Relaxed structures from a DFT study of interstitial H near the interface of Si3N4 on Si(111)

They can include metastable forms and reference structures, such as a clean host or a free molecule. Learned potentials proposed many of the starting structures, and made any amorphous part.

A periodic cell (H26N83Si172, charge -1), relaxed in r2SCAN:
281
Lattice="11.5491 0 0 0 13.3358 0 -0.9832 0.6514 26.3475" pbc="T T T"
Si 1.597 3.397 0.514
Si 7.409 6.523 0.471
Si 11.132 6.703 0.492
Si 3.599 6.937 0.6
Si 5.264 3.613 0.729
Si 1.774 10.196 0.684
Si 5.675 10.213 0.734
Si 3.487 0.198 0.787
Si 11.213 0.322 0.75
Si 9.333 3.39 1.003
Si 9.31 10.249 0.95
Si 7.478 0.193 1.166
Si 1.628 5.697 1.198
Si 11.308 9.009 1.303
Si 7.464 8.863 1.405
Si 5.43 5.774 1.548
Si 3.674 9.113 1.478
Si 1.567 12.41 1.512
Si 3.472 2.394 1.587
Si 7.25 2.487 1.619
Si 9.307 5.673 1.595
Si 5.457 12.413 1.567
Si 11.312 2.422 1.732
Si 9.425 12.434 1.82
Si 1.658 5.697 3.68
Si 11.312 9.025 3.744
Si 7.436 8.99 3.809
Si 3.625 9.066 3.837
Si 3.545 2.4 3.931
Si 9.343 5.72 3.938
Si 5.502 5.76 3.909
Si 1.621 12.407 3.885
Si 5.474 12.417 3.909
Si 7.375 2.431 3.958
Si 11.293 2.392 4.041
Si 9.414 12.4 4.102
Si 1.683 7.909 4.543
Si 3.56 4.631 4.639
Si 9.39 7.956 4.625
Si 3.564 11.279 4.625
Si 7.414 11.252 4.61
Si 5.476 1.295 4.717
Si 7.411 4.634 4.72
Si 11.309 4.636 4.658
Si 5.516 7.964 4.687
Si 11.325 11.219 4.699
Si 1.662 1.266 4.752
Si 9.321 1.313 4.757
Si 1.692 7.911 6.937
Si -0.257 4.613 7.025
Si 3.59 4.604 7.024
Si 9.376 7.943 6.992
Si 5.514 7.959 7.04
Si -0.236 11.274 7.041
Si 3.588 11.279 6.968
Si 7.412 11.28 6.987
Si 1.674 1.276 7.098
Si 5.51 1.295 7.066
Si 9.334 1.288 7.106
Si 7.442 4.622 7.064
Si 1.692 10.142 7.72
Si 9.351 10.172 7.72
Si 1.658 3.514 7.846
Si -0.234 6.829 7.755
Si 3.604 6.809 7.798
Si 7.439 6.845 7.795
Si 5.5 10.187 7.802
Si -0.264 13.515 7.84
Si 3.61 13.474 7.798
Si 5.532 3.517 7.859
Si 9.36 3.502 7.864
Si 7.404 13.491 7.865
Si 1.695 10.175 10.046
Si 9.351 10.169 10.046
Si -0.226 6.812 10.102
Si 7.426 6.827 10.145
Si 3.636 13.463 10.132
Si 1.656 3.516 10.221
Si 5.579 3.506 10.244
Si 9.352 3.474 10.242
Si 3.637 6.777 10.166
Si 5.503 10.186 10.167
Si -0.251 13.549 10.213
Si 7.404 13.483 10.258
Si -0.243 9.068 10.706
Si 3.622 2.356 10.82
Si 3.571 9.016 10.829
Si 7.446 9.056 10.85
Si 9.368 5.731 10.864
Si 1.701 12.391 10.867
Si 9.378 12.361 10.871
Si 1.694 5.749 10.994
Si -0.266 2.438 11.106
Si 5.564 5.716 11.098
Si 5.482 12.357 11.105
Si 7.456 2.345 11.157
Si -0.27 9.073 12.993
Si 3.615 2.349 13.117
Si 3.494 9.034 13.146
Si 9.376 5.8 13.184
Si 7.399 9.073 13.176
Si 9.386 12.341 13.192
Si 1.676 12.458 13.205
Si 1.793 5.797 13.384
Si -0.287 2.564 13.536
Si 5.619 5.718 13.541
Si 5.419 12.322 13.546
Si 7.481 2.303 13.631
Si 9.375 8.038 13.872
Si -0.194 11.25 13.863
Si 1.675 1.371 14.023
Si 5.44 8.059 14.015
Si 7.463 11.243 14.026
Si 3.663 4.48 14.072
Si 1.542 8.05 14.055
Si 3.402 11.127 14.14
Si -0.232 5.027 14.194
Si 9.543 1.064 14.273
Si 5.323 1.216 14.328
Si 7.661 4.648 14.331
H 7.644 11.039 15.503
N 9.696 8.216 15.6
N 0.142 11.218 15.624
N 1.95 1.48 15.744
N 3.554 3.898 15.692
N 5.353 8.606 15.691
H 7.117 2.15 15.791
N -0.516 5.868 15.832
N 1.062 8.424 15.807
N 3.007 10.459 15.824
N 9.864 13.596 15.856
N 8.122 4.801 16.039
H 9.405 9.122 15.958
N 4.774 1.239 16.074
Si 3.343 2.264 16.308
Si -0.407 7.605 16.302
H 6.161 8.342 16.251
Si 1.315 10.111 16.285
H 1.543 0.793 16.381
Si 9.747 5.001 16.64
Si 4.337 9.632 16.58
Si -0.584 12.407 16.64
H -0.283 3.148 16.655
N 7.165 2.251 16.807
N 10.308 3.387 16.883
Si 8.777 13.376 17.188
Si 7.132 3.943 17.26
Si 4.062 4.411 17.269
N 7.054 13.017 17.256
Si 5.945 1.162 17.363
N 5.663 4.635 17.52
H 3.419 7.535 17.51
H 8.197 7.864 17.544
H 3.536 12.447 17.573
H 2.051 5.48 17.651
N 5.238 10.555 17.689
N 9.681 11.913 17.661
N 0.657 13.029 17.729
N 3.599 8.508 17.826
N 3.263 2.91 17.894
N 2.989 5.59 18.027
N 10.854 8.156 18.05
N 1.067 10.351 18.023
Si 6.639 11.512 18.025
H 2.679 8.872 18.113
H 0.312 0.517 18.218
N 9.592 5.801 18.168
Si 9.669 2.715 18.307
N 9.396 1.04 18.44
Si 9.294 7.425 18.395
N 7.867 10.36 18.526
N 3.24 12.159 18.501
N 8.188 3.605 18.651
Si 1.575 11.927 18.702
H 10.087 5.37 18.94
N 5.131 1.442 19.012
Si 0.085 9.334 19.045
Si 9.259 11.225 19.134
H 0.161 3.507 19.206
Si 4.481 11.189 19.191
N 6.157 8.104 19.352
Si 4.5 8.39 19.407
H 7.332 1.059 19.535
Si 3.761 2.563 19.45
N -0.588 2.881 19.474
N 5.912 12.082 19.467
Si 7.377 9.256 19.68
Si 3.093 5.576 19.755
Si 8.695 0.669 19.945
H 1.631 1.759 19.912
N 8.497 7.778 20
N 10.358 10.164 20.006
Si 7.8 4.172 20.18
N 3.716 7.135 20.168
Si 5.598 13.6 20.164
N 4.071 4.169 20.276
N 6.615 5.414 20.289
N 4.13 9.833 20.267
N 8.6 12.328 20.311
N 1.202 8.997 20.353
N 1.518 11.961 20.433
N 2.439 1.985 20.488
N 1.539 6.103 20.545
Si 6.864 7.004 20.483
H 9.102 7.882 20.823
N 9.288 4.527 20.945
Si 2.199 7.681 20.866
Si 10.373 3.151 21.049
N 9.162 1.809 21.164
N 6.775 3.239 21.24
Si 5.513 4.417 21.237
N 7.197 9.938 21.209
N 4.379 12.937 21.243
Si 1.364 10.498 21.379
N 6.567 0.657 21.567
Si 2.772 12.526 21.615
Si 7.744 11.553 21.715
N 0.359 3.912 21.806
Si 10.218 10.105 21.794
Si 0.675 5.571 21.928
Si 7.607 1.959 21.987
N 6.532 7.363 22.138
Si 3.762 9.66 22.073
Si 2.06 1.978 22.209
N 2.742 10.951 22.341
N 2.736 8.268 22.394
Si 9.424 5.048 22.536
N -0.832 6.209 22.535
N 0.155 10.442 22.521
Si 6.61 8.982 22.554
N 9.123 11.171 22.597
Si 5.485 13.138 22.569
N 9.613 8.702 22.755
N 2.428 13.69 22.755
N 5.183 5.003 22.87
N 6.532 11.894 23.004
H 2.622 5.5 23.127
N 5.087 9.56 23.069
N 0.587 1.91 23.196
N 3.324 2.707 23.243
N 8.058 5.527 23.331
N 1.701 5.904 23.294
N 9.944 3.597 23.38
Si 6.457 6.121 23.406
Si 0.096 3.516 23.508
N 7.809 1.895 23.677
Si 10.486 7.483 23.667
Si 1.979 7.557 23.807
Si 8.911 9.93 23.799
Si 3.288 1.086 24.032
Si 4.382 3.864 24.011
N 4.953 13.917 23.996
N 0.43 8.223 24.131
N 7.293 9.541 24.08
Si 5.951 10.666 24.088
Si 0.202 9.962 24.195
Si 6.349 1.528 24.57
Si 9.12 2.669 24.596
Si 0.575 1.703 24.913
N 5.6 2.993 24.857
N 10.178 10.175 24.9
Si 8.35 5.72 25.029
H 3.92 7.951 25.004
H 2.045 11.192 25.008
N 9.68 6.895 25.135
N 0.622 3.49 25.17
H 6.273 3.662 25.229
N 6.719 6.468 25.154
N 2.961 7.678 25.195
H 4.958 12.265 25.241
H 3.314 5.543 25.338
N 1.133 10.851 25.283
N 2.158 0.996 25.383
N 10.339 1.468 25.353
N 3.862 4.694 25.399
H 10.129 11.076 25.359
N 5.047 11.257 25.38
N 8.541 4.042 25.59
H 7.668 13.336 25.621
N 7.042 0.755 25.87
H 8.138 11.278 25.851

A periodic cell (H26N83Si172, charge +1), relaxed in r2SCAN:
281
Lattice="11.5491 0 0 0 13.3358 0 -0.9832 0.6514 26.3475" pbc="T T T"
Si 1.608 3.379 0.497
Si 7.422 6.507 0.465
Si 11.136 6.681 0.479
Si 3.606 6.915 0.597
Si 11.222 0.304 0.733
Si 5.273 3.591 0.712
Si 1.783 10.179 0.677
Si 5.68 10.203 0.724
Si 3.494 0.181 0.773
Si 9.316 10.232 0.933
Si 9.34 3.38 1.003
Si 7.492 0.18 1.147
Si 1.633 5.678 1.191
Si 11.313 8.994 1.282
Si 7.469 8.851 1.392
Si 5.44 5.752 1.537
Si 3.682 9.095 1.469
Si 1.574 12.395 1.497
Si 3.481 2.377 1.577
Si 7.257 2.471 1.609
Si 9.316 5.66 1.598
Si 5.466 12.403 1.55
Si 11.321 2.405 1.721
Si 9.432 12.416 1.806
Si 1.668 5.687 3.673
Si 11.324 9.012 3.729
Si 7.448 8.981 3.796
Si 3.637 9.053 3.826
Si 3.556 2.386 3.92
Si 7.385 2.418 3.946
Si 5.512 5.745 3.897
Si 9.352 5.711 3.935
Si 1.632 12.396 3.868
Si 5.487 12.409 3.891
Si 11.305 2.379 4.029
Si 9.426 12.389 4.085
Si 1.692 7.902 4.539
Si 3.565 4.617 4.635
Si 9.396 7.947 4.623
Si 7.422 11.247 4.603
Si 3.572 11.272 4.614
Si 1.669 1.255 4.75
Si 5.484 1.285 4.713
Si 9.329 1.303 4.75
Si 7.417 4.623 4.716
Si 11.315 4.626 4.657
Si 5.525 7.952 4.68
Si 11.333 11.21 4.687
Si 1.696 7.906 6.932
Si -0.254 4.607 7.021
Si 3.59 4.598 7.021
Si 9.381 7.939 6.986
Si 5.519 7.953 7.031
Si -0.23 11.269 7.024
Si 3.594 11.274 6.957
Si 7.416 11.275 6.976
Si 1.68 1.269 7.093
Si 5.514 1.285 7.06
Si 9.339 1.282 7.097
Si 7.445 4.615 7.058
Si 1.692 10.141 7.715
Si 9.356 10.173 7.708
Si 1.656 3.509 7.848
Si -0.233 6.824 7.758
Si 3.606 6.806 7.798
Si 7.439 6.839 7.792
Si 5.501 10.184 7.797
Si -0.262 13.511 7.841
Si 3.612 13.468 7.801
Si 5.532 3.509 7.858
Si 9.36 3.497 7.865
Si 7.408 13.486 7.866
Si 1.694 10.175 10.036
Si 9.359 10.176 10.029
Si -0.227 6.813 10.105
Si 7.424 6.826 10.138
Si 3.636 13.46 10.132
Si 1.65 3.516 10.223
Si 5.573 3.506 10.243
Si 9.35 3.476 10.241
Si 3.631 6.78 10.165
Si 5.503 10.185 10.159
Si -0.254 13.547 10.21
Si 7.405 13.481 10.259
Si -0.247 9.072 10.712
Si 3.614 2.356 10.827
Si 3.563 9.02 10.823
Si 7.455 9.063 10.827
Si 9.362 5.736 10.87
Si 1.695 12.391 10.868
Si 9.375 12.361 10.88
Si 1.688 5.751 11.006
Si -0.275 2.439 11.112
Si 5.555 5.718 11.098
Si 5.479 12.358 11.109
Si 7.449 2.346 11.162
Si -0.268 9.077 13
Si 3.61 2.351 13.122
Si 3.485 9.043 13.133
Si 7.415 9.081 13.143
Si 9.364 5.806 13.19
Si 9.387 12.34 13.202
Si 1.675 12.455 13.203
Si 1.784 5.802 13.396
Si -0.29 2.572 13.543
Si 5.602 5.728 13.54
Si 5.412 12.318 13.548
Si 7.475 2.308 13.64
Si 9.374 8.047 13.876
Si -0.191 11.251 13.878
Si 1.669 1.367 14.021
Si 5.45 8.083 13.963
Si 7.457 11.241 14.021
Si 3.651 4.48 14.081
Si 1.541 8.059 14.066
Si 3.396 11.127 14.145
Si -0.244 5.034 14.198
Si 9.543 1.069 14.277
Si 5.32 1.212 14.327
Si 7.64 4.662 14.335
H 7.641 11.029 15.494
N 9.688 8.229 15.601
N 5.415 8.7 15.586
N 0.16 11.222 15.626
N 1.952 1.462 15.734
N 3.541 3.883 15.69
H 7.097 2.173 15.785
N -0.535 5.877 15.821
N 1.053 8.431 15.801
N 3.012 10.457 15.797
N 9.866 13.594 15.846
N 8.088 4.83 16.038
H 9.39 9.13 15.963
N 4.775 1.227 16.065
H 6.189 8.384 16.167
Si 3.342 2.246 16.306
Si -0.411 7.616 16.306
Si 1.342 10.108 16.308
H 1.524 0.794 16.378
H -0.309 3.176 16.643
Si 9.719 5.02 16.63
Si 4.33 9.579 16.566
Si -0.577 12.406 16.638
N 7.148 2.274 16.799
N 10.27 3.396 16.84
N 7.07 13.028 17.242
Si 8.787 13.377 17.182
Si 7.099 3.964 17.261
Si 4.028 4.4 17.275
Si 5.949 1.165 17.357
H 3.227 7.64 17.429
N 5.628 4.646 17.525
H 8.193 7.874 17.545
H 3.472 12.489 17.505
N 5.259 10.594 17.603
H 1.985 5.431 17.665
N 3.689 8.495 17.735
N 9.687 11.917 17.66
N 0.644 13.071 17.725
N 3.26 2.876 17.89
N 2.924 5.529 18.039
N 1.03 10.403 18.026
Si 6.667 11.51 17.988
N 10.857 8.163 18.054
H 0.295 0.569 18.194
N 9.586 5.814 18.161
Si 9.643 2.73 18.274
N 9.393 1.054 18.425
Si 9.29 7.437 18.399
N 3.217 12.193 18.445
N 7.879 10.36 18.525
N 8.169 3.621 18.64
Si 1.552 11.962 18.688
H 10.117 5.386 18.912
N 5.141 1.434 19.01
Si 0.105 9.346 19.034
Si 4.495 11.236 19.037
H 0.148 3.541 19.146
Si 9.271 11.225 19.134
Si 4.465 8.303 19.22
Si 3.764 2.548 19.447
N -0.595 2.909 19.42
N 6.136 8.142 19.399
N 5.914 12.073 19.437
H 7.337 1.052 19.528
Si 3.07 5.56 19.746
Si 7.372 9.268 19.685
Si 8.706 0.672 19.933
H 1.619 1.795 19.907
H 3.014 9.798 19.875
N 8.486 7.786 20.003
N 10.372 10.164 20.015
N 3.698 7.129 20.137
N 4.018 9.832 20.13
Si 7.788 4.183 20.172
Si 5.62 13.591 20.156
N 4.06 4.158 20.274
N 6.603 5.424 20.293
N 8.613 12.331 20.31
N 1.237 9.024 20.354
N 1.538 11.969 20.426
N 2.44 1.958 20.486
Si 6.845 7.018 20.49
N 1.52 6.099 20.552
H 9.095 7.878 20.825
N 9.279 4.524 20.939
Si 2.196 7.66 20.855
Si 10.377 3.162 20.995
N 9.177 1.818 21.147
N 6.769 3.237 21.23
Si 5.503 4.414 21.228
N 7.187 9.959 21.214
N 4.401 12.943 21.245
Si 1.329 10.525 21.387
N 6.597 0.641 21.56
Si 2.797 12.528 21.602
Si 7.753 11.572 21.719
N 0.335 3.903 21.787
Si 10.207 10.102 21.796
Si 0.65 5.561 21.919
Si 7.621 1.965 21.971
Si 2.072 1.953 22.203
N 6.532 7.366 22.153
Si 3.72 9.618 22.172
N 2.736 10.937 22.322
N 2.728 8.224 22.406
Si 9.42 5.034 22.531
N 10.7 6.21 22.522
N 0.142 10.439 22.536
Si 6.621 8.985 22.553
N 9.124 11.174 22.606
Si 5.503 13.145 22.568
N 9.604 8.703 22.765
N 2.442 13.669 22.762
N 5.178 4.999 22.868
N 6.544 11.902 23.016
H 2.586 5.454 23.141
N 5.095 9.568 23.064
N 0.599 1.902 23.186
N 3.332 2.694 23.239
N 8.049 5.508 23.325
N 1.669 5.869 23.303
N 9.951 3.614 23.409
Si 6.453 6.113 23.401
Si 0.097 3.506 23.494
N 7.819 1.902 23.664
Si 10.471 7.472 23.661
Si 1.955 7.514 23.819
Si 8.91 9.933 23.807
Si 3.304 1.078 24.029
Si 4.388 3.855 24.002
N 4.97 13.918 24
N 0.418 8.207 24.139
N 7.291 9.542 24.088
Si 5.964 10.678 24.089
Si 0.196 9.946 24.202
Si 6.364 1.535 24.56
Si 9.125 2.667 24.593
Si 0.588 1.693 24.9
N 5.611 2.996 24.86
N 10.177 10.173 24.914
Si 8.347 5.7 25.014
H 3.923 7.861 24.991
H 2.04 11.198 24.995
N 9.674 6.875 25.134
N 0.638 3.474 25.162
H 6.29 3.671 25.209
N 6.722 6.453 25.156
N 2.952 7.647 25.195
H 4.939 12.259 25.23
N 10.349 1.459 25.349
H 3.287 5.51 25.34
N 1.143 10.83 25.281
H 10.139 11.092 25.339
N 2.169 0.982 25.378
N 3.859 4.676 25.395
N 5.044 11.254 25.377
N 8.535 4.032 25.598
H 7.684 13.338 25.599
H 8.143 11.274 25.84
N 7.072 0.765 25.859

A periodic cell (H26N83Si172, charge +1), relaxed in r2SCAN:
281
Lattice="11.5491 0 0 0 13.3358 0 -0.9832 0.6514 26.3475" pbc="T T T"
Si 1.616 3.391 0.5
Si 7.43 6.514 0.461
Si 11.145 6.685 0.484
Si 3.621 6.928 0.592
Si 11.227 0.312 0.738
Si 5.281 3.604 0.716
Si 1.793 10.187 0.651
Si 5.69 10.214 0.722
Si 3.5 0.192 0.778
Si 9.328 10.24 0.926
Si 9.349 3.386 1.004
Si 7.496 0.187 1.153
Si 1.646 5.69 1.19
Si 11.325 9.003 1.274
Si 7.479 8.861 1.389
Si 5.45 5.764 1.54
Si 3.689 9.108 1.461
Si 1.58 12.399 1.492
Si 3.489 2.388 1.579
Si 7.264 2.48 1.613
Si 9.323 5.667 1.599
Si 5.471 12.412 1.554
Si 11.329 2.414 1.724
Si 9.438 12.421 1.808
Si 1.673 5.696 3.673
Si 11.328 9.021 3.726
Si 7.451 8.989 3.793
Si 3.637 9.063 3.82
Si 3.558 2.396 3.922
Si 7.388 2.426 3.949
Si 9.354 5.718 3.937
Si 5.515 5.754 3.9
Si 1.632 12.4 3.866
Si 5.487 12.417 3.894
Si 11.307 2.387 4.031
Si 9.427 12.395 4.088
Si 1.695 7.911 4.538
Si 3.567 4.626 4.638
Si 9.399 7.956 4.622
Si 3.572 11.279 4.616
Si 7.422 11.254 4.605
Si 1.671 1.261 4.748
Si 5.486 1.294 4.714
Si 7.419 4.632 4.72
Si 11.318 4.635 4.656
Si 5.525 7.963 4.678
Si 11.334 11.216 4.691
Si 9.331 1.31 4.752
Si 1.694 7.915 6.932
Si -0.256 4.614 7.021
Si 3.588 4.607 7.024
Si 9.379 7.947 6.986
Si 5.516 7.962 7.03
Si -0.234 11.274 7.03
Si 3.591 11.282 6.959
Si 7.412 11.282 6.978
Si 1.678 1.275 7.093
Si 5.512 1.294 7.062
Si 9.337 1.288 7.099
Si 7.443 4.623 7.061
Si 1.69 10.148 7.72
Si 9.349 10.179 7.716
Si 1.653 3.516 7.849
Si -0.236 6.832 7.758
Si 3.603 6.816 7.802
Si 7.435 6.849 7.793
Si 5.496 10.191 7.8
Si -0.264 13.516 7.843
Si 3.61 13.475 7.802
Si 5.529 3.518 7.862
Si 9.358 3.503 7.864
Si 7.403 13.493 7.867
Si 1.688 10.181 10.042
Si 9.343 10.179 10.039
Si -0.233 6.82 10.104
Si 7.414 6.835 10.141
Si 3.63 13.467 10.134
Si 1.644 3.522 10.224
Si 5.566 3.514 10.246
Si 9.343 3.48 10.239
Si 3.626 6.789 10.171
Si 5.492 10.193 10.163
Si -0.259 13.552 10.213
Si 7.396 13.487 10.26
Si -0.256 9.079 10.709
Si 3.608 2.364 10.829
Si 3.556 9.028 10.837
Si 7.435 9.068 10.846
Si 9.353 5.741 10.865
Si 1.691 12.397 10.873
Si 9.366 12.369 10.879
Si 1.682 5.758 11.006
Si -0.282 2.444 11.112
Si 5.548 5.726 11.106
Si 5.47 12.364 11.115
Si 7.442 2.352 11.161
Si -0.287 9.084 12.995
Si 3.601 2.358 13.123
Si 9.351 5.807 13.183
Si 3.475 9.05 13.15
Si 7.378 9.084 13.167
Si 9.371 12.348 13.2
Si 1.67 12.457 13.209
Si 1.775 5.808 13.394
Si -0.302 2.573 13.544
Si 7.463 2.313 13.638
Si 5.593 5.734 13.55
Si 5.401 12.324 13.557
Si 9.349 8.05 13.861
Si -0.207 11.261 13.868
Si 1.661 1.372 14.022
Si 5.418 8.081 14.015
Si 7.446 11.248 14.03
Si 3.641 4.485 14.085
Si 1.523 8.066 14.062
Si -0.255 5.034 14.187
Si 3.388 11.129 14.171
Si 9.527 1.073 14.281
Si 5.31 1.22 14.33
Si 7.634 4.66 14.337
H 7.631 11.04 15.502
N 9.662 8.223 15.584
N 0.139 11.235 15.615
N 1.944 1.468 15.734
N 3.53 3.888 15.694
N 5.335 8.637 15.661
H 7.116 2.142 15.789
N -0.544 5.875 15.812
N 1.027 8.441 15.796
N 2.993 10.462 15.825
N 9.843 13.595 15.851
N 8.097 4.808 16.037
H 9.358 9.12 15.953
N 4.77 1.238 16.068
Si 3.334 2.25 16.31
Si -0.436 7.614 16.279
H 6.07 8.263 16.258
Si 1.316 10.122 16.294
H 1.532 0.784 16.371
H -0.296 3.161 16.644
Si 9.726 5.003 16.63
Si 4.283 9.57 16.639
Si -0.59 12.416 16.639
N 7.164 2.245 16.803
N 10.286 3.385 16.849
Si 8.764 13.372 17.189
Si 7.112 3.938 17.26
Si 4.035 4.396 17.275
N 7.046 13.01 17.259
Si 5.942 1.155 17.361
N 5.639 4.617 17.518
H 3.216 7.643 17.545
H 8.158 7.84 17.527
H 3.52 12.413 17.565
H 2.007 5.448 17.673
N 5.223 10.562 17.68
N 9.68 11.912 17.662
N 0.644 13.085 17.713
N 3.615 8.533 17.844
N 3.254 2.88 17.895
N 2.947 5.541 18.044
N 10.811 8.166 18.022
N 0.973 10.434 18.009
Si 6.621 11.5 18.022
H 0.316 0.598 18.168
N 9.592 5.8 18.157
Si 9.655 2.716 18.282
N 9.394 1.042 18.431
Si 9.255 7.415 18.384
N 7.862 10.356 18.528
N 3.22 12.153 18.501
N 8.18 3.608 18.642
Si 1.547 11.987 18.691
H 10.091 5.371 18.928
N 5.143 1.435 19.01
Si 0.007 9.38 18.96
Si 9.245 11.223 19.13
H 0.152 3.534 19.153
Si 4.47 11.169 19.173
Si 4.47 8.375 19.315
Si 3.766 2.542 19.449
N -0.583 2.896 19.431
N 6.147 8.112 19.37
H 7.342 1.047 19.532
H 2.104 9.337 19.497
N 5.904 12.067 19.474
Si 3.102 5.554 19.748
Si 7.36 9.255 19.683
Si 8.71 0.666 19.942
H 1.609 1.83 19.915
N 8.487 7.77 19.992
N 10.353 10.139 20.009
Si 7.799 4.175 20.174
N 3.748 7.106 20.173
N 1.378 9.074 20.186
Si 5.627 13.595 20.159
N 4.072 4.15 20.278
N 6.612 5.411 20.292
N 4.13 9.817 20.27
N 8.617 12.325 20.315
N 1.507 12.021 20.434
N 2.439 1.96 20.491
Si 6.842 7.008 20.48
N 1.537 6.109 20.56
H 9.101 7.855 20.808
N 9.294 4.524 20.936
Si 2.281 7.621 20.9
Si 10.386 3.156 21.007
N 9.185 1.813 21.154
N 6.784 3.234 21.238
Si 5.517 4.407 21.233
N 7.212 9.939 21.218
N 4.402 12.982 21.252
Si 1.384 10.586 21.384
N 6.608 0.644 21.566
Si 2.801 12.574 21.602
Si 7.756 11.556 21.718
N 0.358 3.903 21.796
Si 10.202 10.068 21.789
Si 0.674 5.561 21.934
Si 7.631 1.961 21.98
Si 3.777 9.681 22.049
N 6.532 7.361 22.145
Si 2.069 1.976 22.212
N 2.762 10.986 22.326
N 2.705 8.296 22.402
Si 9.428 5.035 22.529
N -0.829 6.202 22.533
N 0.175 10.324 22.475
Si 6.609 8.98 22.553
N 9.142 11.16 22.598
Si 5.512 13.15 22.571
N 9.606 8.683 22.771
N 2.439 13.695 22.771
N 5.188 4.998 22.869
N 6.545 11.894 23.009
H 2.624 5.476 23.14
N 5.084 9.561 23.071
N 0.594 1.905 23.195
N 3.334 2.711 23.248
N 8.06 5.515 23.324
N 1.709 5.894 23.298
N 9.952 3.611 23.401
Si 6.46 6.118 23.398
Si 0.097 3.508 23.501
N 7.824 1.902 23.673
Si 10.48 7.461 23.674
Si 1.979 7.542 23.817
Si 8.912 9.922 23.803
Si 3.31 1.093 24.033
Si 4.396 3.864 24.009
N 4.976 13.925 24.002
N 7.293 9.539 24.085
Si 5.955 10.667 24.083
N 0.426 8.19 24.159
Si 0.211 9.923 24.186
Si 6.367 1.538 24.566
Si 9.13 2.668 24.595
Si 0.592 1.7 24.908
N 5.614 2.998 24.868
N 10.194 10.176 24.892
Si 8.351 5.701 25.014
H 3.925 7.977 24.988
H 2.063 11.171 24.967
N 9.681 6.871 25.142
N 0.638 3.485 25.165
H 6.29 3.673 25.223
N 6.73 6.455 25.155
N 2.977 7.672 25.191
N 1.152 10.833 25.249
H 4.956 12.269 25.229
H 3.341 5.553 25.337
H 10.16 11.097 25.31
N 2.175 0.996 25.384
N 10.354 1.466 25.354
N 3.874 4.695 25.399
N 5.056 11.264 25.378
N 8.543 4.035 25.598
H 7.683 13.337 25.605
H 8.161 11.28 25.832
N 7.074 0.768 25.865
